Relaxed structures: Fm-3m Mg2Si(110) on R-3m RbNdO2(10-14)

3 cells of Mg2Si(110) on 3 of RbNdO2(10-14), with [1-1-2] along [20-2-1]; the film is strained by +0.1% and −0.4% in the plane and +0.2% along its normal. The learned potential PET-MAD placed the film on the substrate, for up to three pairs of terminations. DFT then relaxed up to 6 Å on each side of the interface, with the rest of the substrate held and the rest of the film rigid, and the same atoms of each slab alone.

The interface (60 Mg, 21 Nd, 42 O, 21 Rb and 30 Si atoms), relaxed in r2SCAN+rVV10:
174
Lattice="0 7.7528 0 -10.9017 0 0 0 0 53.76" pbc="T T F"
Rb -10.897 5.156 7.011
Rb -7.263 5.156 7.011
Rb -3.629 5.156 7.011
O -9.087 7.481 7.238
O -5.453 7.481 7.238
O -1.819 7.481 7.238
Nd -7.27 1.206 7.361
Nd -3.636 1.206 7.361
Nd -0.003 1.206 7.361
O -9.086 2.878 7.553
O -5.452 2.878 7.553
O -1.818 2.878 7.553
O -10.9 1.465 9.71
O -7.267 1.465 9.71
O -3.633 1.465 9.71
Nd -9.088 3.103 9.939
Nd -5.454 3.103 9.939
Nd -1.82 3.103 9.939
Rb -9.081 6.901 9.993
Rb -5.447 6.901 9.993
Rb -1.813 6.901 9.993
O -7.268 4.665 10.219
O -3.634 4.665 10.219
O 0 4.665 10.219
O -9.085 3.244 12.46
O -5.451 3.244 12.46
O -1.817 3.244 12.46
Rb -7.268 0.94 12.696
Rb -3.634 0.94 12.696
Rb 0 0.94 12.696
Nd -7.268 4.816 12.696
Nd -3.634 4.816 12.696
Nd 0 4.816 12.696
O -9.085 6.388 12.932
O -5.451 6.388 12.932
O -1.817 6.388 12.932
O -7.268 4.948 15.107
O -3.634 4.948 15.107
O 0 4.948 15.107
Rb -9.085 2.643 15.342
Rb -5.451 2.643 15.342
Rb -1.817 2.643 15.342
Nd -9.085 6.519 15.342
Nd -5.451 6.519 15.342
Nd -1.817 6.519 15.342
O -7.268 0.338 15.578
O -3.634 0.338 15.578
O 0 0.338 15.578
O -9.085 6.651 17.753
O -5.451 6.651 17.753
O -1.817 6.651 17.753
Nd -7.268 0.47 17.989
Nd -3.634 0.47 17.989
Nd 0 0.47 17.989
Rb -7.268 4.346 17.989
Rb -3.634 4.346 17.989
Rb 0 4.346 17.989
O -9.085 2.042 18.225
O -5.451 2.042 18.225
O -1.817 2.042 18.225
O -7.273 0.603 20.409
O -3.63 0.633 20.391
O -0.019 0.584 20.407
Rb -5.457 6.032 20.582
Rb -9.062 6.085 20.619
Nd -5.444 2.14 20.657
Nd -9.108 2.172 20.681
Nd -1.828 2.184 20.66
Rb -1.856 6.138 20.792
O -3.632 3.77 20.941
O -7.314 3.696 20.998
O -0.008 3.844 21.093
O -9.166 2.207 22.966
O -1.83 2.308 22.966
O -5.392 2.243 23.092
O -5.6 5.261 23.081
Nd -3.733 3.972 23.281
Nd -7.19 3.64 23.379
Rb -7.05 7.692 23.401
Rb -10.884 0.069 23.547
Nd -0.1 3.663 23.472
Rb -3.52 0.227 23.96
O -1.799 5.364 24
O -8.906 4.263 24.995
Mg -2.135 5.271 25.992
Mg -9.438 2.881 26.339
Mg -8.022 5.391 26.338
Si -1.402 2.677 26.428
Si -5.058 5.32 26.373
Si -8.638 0.257 26.527
Mg -3.994 2.988 26.883
Mg -6.106 7.669 26.947
Mg -0.262 0.44 26.984
Mg -0.523 3.978 28.669
Si -8.698 4.072 28.745
Mg -6.029 4.148 28.703
Mg -4.024 6.477 28.671
Si -1.366 6.566 28.677
Mg -2.332 1.404 28.822
Mg -7.832 1.534 28.792
Si -5.037 1.462 28.779
Mg -9.482 6.619 28.81
Si -8.655 0.189 31.036
Mg -5.926 0.155 30.999
Mg -0.465 0.171 30.996
Si -1.406 2.748 31.007
Mg -9.594 2.786 31.006
Mg -4.138 2.777 31.015
Mg -7.753 5.338 31.019
Si -5.021 5.343 30.998
Mg -2.285 5.332 30.995
Mg -7.755 1.466 33.245
Si -5.029 1.466 33.245
Mg -2.304 1.466 33.245
Si -8.663 4.05 33.245
Mg -5.938 4.05 33.245
Mg -0.487 4.05 33.245
Mg -9.572 6.634 33.245
Mg -4.121 6.634 33.245
Si -1.395 6.634 33.245
Si -8.663 0.173 35.485
Mg -5.938 0.173 35.485
Mg -0.487 0.173 35.485
Mg -9.572 2.758 35.485
Mg -4.121 2.758 35.485
Si -1.395 2.758 35.485
Mg -7.755 5.342 35.485
Si -5.029 5.342 35.485
Mg -2.304 5.342 35.485
Mg -7.755 1.466 37.725
Si -5.029 1.466 37.725
Mg -2.304 1.466 37.725
Si -8.663 4.05 37.725
Mg -5.938 4.05 37.725
Mg -0.487 4.05 37.725
Mg -9.572 6.634 37.725
Mg -4.121 6.634 37.725
Si -1.395 6.634 37.725
Si -8.663 0.173 39.966
Mg -5.938 0.173 39.966
Mg -0.487 0.173 39.966
Mg -9.572 2.758 39.966
Mg -4.121 2.758 39.966
Si -1.395 2.758 39.966
Mg -7.755 5.342 39.966
Si -5.029 5.342 39.966
Mg -2.304 5.342 39.966
Mg -7.755 1.466 42.206
Si -5.029 1.466 42.206
Mg -2.304 1.466 42.206
Si -8.663 4.05 42.206
Mg -5.938 4.05 42.206
Mg -0.487 4.05 42.206
Mg -9.572 6.634 42.206
Mg -4.121 6.634 42.206
Si -1.395 6.634 42.206
Si -8.662 0.175 44.481
Mg -5.92 0.194 44.461
Mg -0.503 0.152 44.46
Mg -4.137 2.736 44.46
Mg -9.554 2.779 44.461
Si -1.395 2.76 44.481
Mg -7.771 5.321 44.46
Si -5.029 5.344 44.481
Mg -2.287 5.363 44.461
Mg -2.376 1.359 46.583
Mg -7.687 1.567 46.583
Mg -6.01 3.943 46.583
Mg -0.419 4.152 46.583
Mg -9.643 6.528 46.583
Mg -4.053 6.736 46.583
Si -5.031 1.463 46.701
Si -8.665 4.047 46.701
Si -1.397 6.631 46.701

The strained slab of Fm-3m Mg2Si(110) alone (60 Mg and 30 Si atoms), relaxed in r2SCAN+rVV10:
90
Lattice="0 7.7528 0 -10.9017 0 0 0 0 33.6" pbc="T T F"
Si -8.689 0.199 6.703
Si -1.421 2.783 6.703
Si -5.055 5.367 6.703
Mg -6.034 0.091 6.815
Mg -0.441 0.306 6.815
Mg -9.668 2.676 6.814
Mg -4.075 2.89 6.814
Mg -2.401 5.26 6.814
Mg -7.709 5.474 6.814
Si -5.055 1.491 8.914
Si -8.689 4.075 8.914
Si -1.421 6.659 8.914
Mg -7.796 1.468 8.953
Mg -2.313 1.514 8.953
Mg -5.947 4.098 8.953
Mg -0.528 4.052 8.953
Mg -4.162 6.637 8.953
Mg -9.581 6.682 8.953
Si -8.689 0.199 11.213
Mg -5.968 0.192 11.193
Mg -0.508 0.205 11.193
Mg -9.602 2.777 11.193
Mg -4.142 2.789 11.193
Si -1.421 2.783 11.213
Mg -7.776 5.373 11.193
Si -5.055 5.367 11.213
Mg -2.334 5.361 11.193
Mg -7.781 1.491 13.429
Si -5.056 1.491 13.429
Mg -2.33 1.491 13.429
Si -8.69 4.075 13.429
Mg -5.964 4.075 13.429
Mg -0.513 4.075 13.429
Mg -9.598 6.659 13.429
Mg -4.147 6.659 13.429
Si -1.422 6.659 13.429
Si -8.69 0.199 15.669
Mg -5.964 0.199 15.669
Mg -0.513 0.199 15.669
Mg -9.598 2.783 15.669
Mg -4.147 2.783 15.669
Si -1.422 2.783 15.669
Mg -7.781 5.367 15.669
Si -5.056 5.367 15.669
Mg -2.33 5.367 15.669
Mg -7.781 1.491 17.909
Si -5.056 1.491 17.909
Mg -2.33 1.491 17.909
Si -8.69 4.075 17.909
Mg -5.964 4.075 17.909
Mg -0.513 4.075 17.909
Mg -9.598 6.659 17.909
Mg -4.147 6.659 17.909
Si -1.422 6.659 17.909
Si -8.69 0.199 20.149
Mg -5.964 0.199 20.149
Mg -0.513 0.199 20.149
Mg -9.598 2.783 20.149
Mg -4.147 2.783 20.149
Si -1.422 2.783 20.149
Mg -7.781 5.367 20.149
Si -5.056 5.367 20.149
Mg -2.33 5.367 20.149
Mg -7.781 1.491 22.389
Si -5.056 1.491 22.389
Mg -2.33 1.491 22.389
Si -8.69 4.075 22.389
Mg -5.964 4.075 22.389
Mg -0.513 4.075 22.389
Mg -9.598 6.659 22.389
Mg -4.147 6.659 22.389
Si -1.422 6.659 22.389
Mg -5.947 0.22 24.644
Mg -0.53 0.177 24.643
Mg -9.581 2.804 24.644
Mg -4.164 2.762 24.643
Mg -7.798 5.346 24.643
Mg -2.313 5.388 24.644
Si -8.689 0.201 24.664
Si -1.421 2.785 24.664
Si -5.055 5.369 24.664
Mg -2.402 1.384 26.767
Mg -7.713 1.592 26.767
Mg -6.036 3.969 26.767
Mg -0.446 4.177 26.767
Mg -9.67 6.553 26.767
Mg -4.08 6.761 26.767
Si -5.058 1.488 26.884
Si -8.691 4.072 26.884
Si -1.424 6.657 26.884
